FePd3Ag (Cmcm)

This crystal was derived from FePd3Cu (Cmcm; itself a constructed crystal) by replacing Cu by Ag.

How was it computed?
The DFT code relaxed the cell in r2SCAN, with the DFT code's soft PAW datasets, plane waves to 500 eV, Gaussian smearing of 0.1 eV. A copy was also relaxed with the hybrid HSE06.

Computing times, on virtual CPUs of a shared Intel Xeon server
Method | k-points | One run
r2SCAN | 8×8×8 | 2.8 min on 6 CPUs
r2SCAN+rVV10 | 8×8×8 | 2.9 min on 4 CPUs
HSE06 | 8×8×8 | 4.3 min on 16 CPUs
HISS | 8×8×8 | 4.4 min on 16 CPUs
PBEsol+DMFT (w2dynamics) | 8×10×10 | not given
One run is the wall time to compute the 10-atom cell from scratch, at fixed geometry with those k-points, plus any analysis of its bands, orbitals and charges, which differs between methods. DMFT's k-points and times are for primitive cells, which can have fewer atoms, and one run covers its bands and all the iterations of its loop.

HSE06 tends to make a metal's bands too wide and its moments too large, so a GGA is often nearer to measurement. Bulk FePd3Ag was computed with parallel spins. At its relaxed geometry under PBEsol, the lower of two antiparallel starts ends within 15 meV per magnetic atom, so the true order is left open.

What does the calculation predict?
Property | Method and value
Formation energy (eV/atom) | r2SCAN gives −0.073, HSE06 gives −0.234
Spin moment per atom (μB) | r2SCAN gives 0.83, HSE06 gives 0.78
Volume per atom (Å³) | r2SCAN gives 14.91, HSE06 gives 15.37

It has no band gap in r2SCAN, and the states at the Fermi level are mainly Pd d and Fe d. It has none in HSE06 or HISS either. Dynamical mean-field theory (PBEsol+DMFT in w2dynamics; U = 6.6 eV and J = 0.82 eV on Fe d; U = 5.1 eV and J = 0.7 eV on Pd d) describes the paramagnet at 600 K. Such results depend on U and J. The paramagnet is a metal whose carriers scatter strongly off the large moments of Fe, so no mass enhancement is given. It has unscreened d moments of up to 3.0 μB.

What is known of its stability?
At 0 K, PBEsol in a DFT program finds no imaginary vibration at the zone centre.

Where are the atoms?
The crystal is orthorhombic (Cmcm). Its primitive cell in JSON:
{"lattice_angstrom": [[0.0, 0.0, -3.985], [-4.0081, 0.0, 0.0], [-2.004, 9.3377, 0.0]], "species": ["Fe", "Fe", "Ag", "Ag", "Pd", "Pd", "Pd", "Pd", "Pd", "Pd"], "fractional": [[0.75, 0.8503, 0.2994], [0.25, 0.1497, 0.7006], [0.75, 0.6506, 0.6987], [0.25, 0.3494, 0.3013], [0.75, 0.4478, 0.1044], [0.25, 0.5522, 0.8956], [0.75, 0.2497, 0.5006], [0.25, 0.7503, 0.4994], [0.75, 0.053, 0.894], [0.25, 0.947, 0.106]]}